Relaxed structures: Fm-3m SrCl2(111) on P-3m1 TiS2(0001)

4 cells of SrCl2(111) on 9 of TiS2(0001), with [1-10] along [11-20]; the film is strained by +4.0% and +4.0% in the plane and −4.2% along its normal. The learned potential PET-MAD placed the film on the substrate, for up to three pairs of terminations. DFT then relaxed up to 6 Å on each side of the interface, with the rest of the substrate held and the rest of the film rigid, and the same atoms of each slab alone.

The interface (40 Cl, 72 S, 20 Sr and 36 Ti atoms), relaxed in r2SCAN+rVV10:
168
Lattice="10.2365 0 0 -5.1183 8.8651 0 0 0 53.76" pbc="T T F"
S 1.704 0.979 6.904
S 5.116 0.979 6.904
S 8.529 0.979 6.904
S -0.002 3.934 6.904
S 3.41 3.934 6.904
S 6.822 3.934 6.904
S -1.708 6.889 6.904
S 1.704 6.889 6.904
S 5.116 6.889 6.904
Ti 1.701 2.942 8.315
Ti 5.113 2.942 8.315
Ti 8.525 2.942 8.315
Ti -0.005 5.897 8.315
Ti 3.407 5.897 8.315
Ti 6.819 5.897 8.315
Ti -1.711 8.852 8.315
Ti 1.701 8.852 8.315
Ti 5.113 8.852 8.315
S -0.002 1.965 9.719
S 3.41 1.965 9.719
S 6.823 1.965 9.719
S -1.708 4.92 9.719
S 1.704 4.92 9.719
S 5.117 4.92 9.719
S -3.414 7.875 9.719
S -0.002 7.875 9.719
S 3.41 7.875 9.719
S 1.706 0.985 12.629
S 5.118 0.985 12.629
S 8.53 0.985 12.629
S 0 3.94 12.629
S 3.412 3.94 12.629
S 6.824 3.94 12.629
S -1.706 6.895 12.629
S 1.706 6.895 12.629
S 5.118 6.895 12.629
Ti 0 0 14.036
Ti 3.412 0 14.036
Ti 6.824 0 14.036
Ti -1.706 2.955 14.036
Ti 1.706 2.955 14.036
Ti 5.118 2.955 14.036
Ti -3.412 5.91 14.036
Ti 0 5.91 14.036
Ti 3.412 5.91 14.036
S 0 1.97 15.443
S 3.412 1.97 15.443
S 6.824 1.97 15.443
S -1.706 4.925 15.443
S 1.706 4.925 15.443
S 5.118 4.925 15.443
S -3.412 7.88 15.443
S 0 7.88 15.443
S 3.412 7.88 15.443
S 1.706 0.985 18.353
S 5.118 0.985 18.353
S 8.53 0.985 18.353
S 0 3.94 18.353
S 3.412 3.94 18.353
S 6.824 3.94 18.353
S -1.706 6.895 18.353
S 1.706 6.895 18.353
S 5.118 6.895 18.353
Ti 0 0 19.76
Ti 3.412 0 19.76
Ti 6.824 0 19.76
Ti -1.706 2.955 19.76
Ti 1.706 2.955 19.76
Ti 5.118 2.955 19.76
Ti -3.412 5.91 19.76
Ti 0 5.91 19.76
Ti 3.412 5.91 19.76
S 0 1.97 21.166
S 3.412 1.97 21.166
S 6.824 1.97 21.166
S -1.706 4.925 21.166
S 1.706 4.925 21.166
S 5.118 4.925 21.166
S -3.412 7.88 21.166
S 0 7.88 21.166
S 3.412 7.88 21.166
S 5.092 1.004 24.036
S 8.555 1.005 24.035
S 1.706 6.871 24.035
S 1.706 1.005 24.094
S 0.012 3.937 24.094
S 3.4 3.938 24.094
S 6.824 3.959 24.084
S -1.72 6.893 24.084
S 5.131 6.893 24.084
Ti 6.824 0.004 25.386
Ti 3.42 0 25.474
Ti 1.704 2.959 25.512
Ti 5.127 2.959 25.474
Ti 8.519 2.958 25.474
Ti -3.412 5.917 25.517
Ti -0.003 5.925 25.473
Ti 3.414 5.923 25.473
Ti 5.11 8.862 25.473
S 6.823 1.946 26.828
S 0.024 7.9 26.827
S 3.384 7.901 26.826
S -0.021 1.964 26.907
S 3.429 1.964 26.908
S -1.7 4.927 26.905
S 5.109 4.927 26.905
S 1.704 4.954 26.907
S -3.415 7.894 26.905
Cl 1.695 2.974 29.822
Cl 6.813 3.017 29.831
Cl -0.901 7.385 29.832
Cl 4.291 7.385 29.834
Sr -0.847 1.506 30.672
Sr 4.237 1.506 30.672
Sr -3.423 5.929 30.676
Sr 1.695 5.909 30.673
Cl 6.813 0.019 31.52
Cl 1.695 0.031 31.557
Cl -0.854 4.445 31.557
Cl 4.243 4.445 31.557
Cl 4.26 1.493 33.581
Cl 9.367 1.493 33.581
Cl -3.423 5.929 33.584
Cl 1.695 5.935 33.581
Sr 1.695 0.019 34.47
Sr 6.813 0.019 34.47
Sr -0.864 4.452 34.47
Sr 4.254 4.452 34.47
Cl 1.695 2.974 35.375
Cl 6.813 2.974 35.375
Cl -0.864 7.407 35.375
Cl 4.254 7.407 35.375
Cl 1.695 0.019 37.413
Cl 6.813 0.019 37.413
Cl -0.865 4.452 37.413
Cl 4.254 4.452 37.413
Sr 1.695 2.974 38.319
Sr 6.813 2.974 38.319
Sr -0.864 7.407 38.319
Sr 4.254 7.407 38.319
Cl -0.864 1.496 39.224
Cl 4.254 1.496 39.224
Cl -3.423 5.929 39.224
Cl 1.695 5.929 39.224
Cl 1.695 2.974 41.261
Cl 6.813 2.974 41.261
Cl -0.865 7.407 41.261
Cl 4.254 7.407 41.261
Sr -0.864 1.496 42.167
Sr 4.254 1.496 42.167
Sr -3.423 5.929 42.167
Sr 1.695 5.929 42.167
Cl 1.695 0.019 43.063
Cl 6.813 0.019 43.063
Cl -0.865 4.452 43.063
Cl 4.254 4.452 43.063
Cl 4.246 1.493 45.093
Cl 9.364 1.493 45.093
Cl 1.687 5.925 45.093
Cl 6.805 5.925 45.093
Sr 1.685 0.011 45.982
Sr 6.804 0.011 45.982
Sr -0.874 4.444 45.982
Sr 4.244 4.444 45.982
Cl 1.69 2.973 46.962
Cl 6.809 2.973 46.962
Cl -0.869 7.406 46.962
Cl 4.25 7.406 46.962

The strained slab of Fm-3m SrCl2(111) alone (40 Cl and 20 Sr atoms), relaxed in r2SCAN+rVV10:
60
Lattice="10.2365 0 0 -5.1183 8.8651 0 0 0 30.72" pbc="T T F"
Cl 1.695 2.973 6.717
Cl 6.813 2.973 6.717
Cl -0.865 7.406 6.717
Cl 4.254 7.406 6.717
Sr 4.252 1.497 7.698
Sr 9.37 1.497 7.698
Sr 1.693 5.929 7.698
Sr 6.811 5.929 7.698
Cl 1.693 0.019 8.584
Cl 6.811 0.019 8.584
Cl -0.866 4.452 8.584
Cl 4.252 4.452 8.584
Cl 4.252 1.498 10.615
Cl 9.37 1.498 10.615
Cl 1.693 5.93 10.615
Cl 6.811 5.93 10.615
Sr 1.694 0.021 11.511
Sr 6.812 0.021 11.511
Sr -0.865 4.454 11.511
Sr 4.253 4.454 11.511
Cl 1.693 2.976 12.416
Cl 6.812 2.976 12.416
Cl -0.866 7.409 12.416
Cl 4.253 7.409 12.416
Cl 1.693 0.021 14.454
Cl 6.812 0.021 14.454
Cl -0.866 4.454 14.454
Cl 4.252 4.454 14.454
Sr 1.694 2.976 15.359
Sr 6.812 2.976 15.359
Sr -0.865 7.409 15.359
Sr 4.253 7.409 15.359
Cl -0.866 1.498 16.265
Cl 4.253 1.498 16.265
Cl -3.425 5.931 16.265
Cl 1.693 5.931 16.265
Cl 1.693 2.976 18.302
Cl 6.812 2.976 18.302
Cl -0.866 7.409 18.302
Cl 4.252 7.409 18.302
Sr -0.865 1.499 19.208
Sr 4.253 1.499 19.208
Sr -3.424 5.931 19.208
Sr 1.694 5.931 19.208
Cl 1.693 0.021 20.104
Cl 6.811 0.021 20.104
Cl -0.866 4.454 20.104
Cl 4.252 4.454 20.104
Cl 4.245 1.495 22.134
Cl 9.363 1.495 22.134
Cl 1.686 5.927 22.134
Cl 6.804 5.927 22.134
Sr 1.684 0.013 23.023
Sr 6.802 0.013 23.023
Sr -0.875 4.446 23.023
Sr 4.243 4.446 23.023
Cl 1.689 2.975 24.003
Cl 6.807 2.975 24.003
Cl -0.87 7.408 24.003
Cl 4.248 7.408 24.003
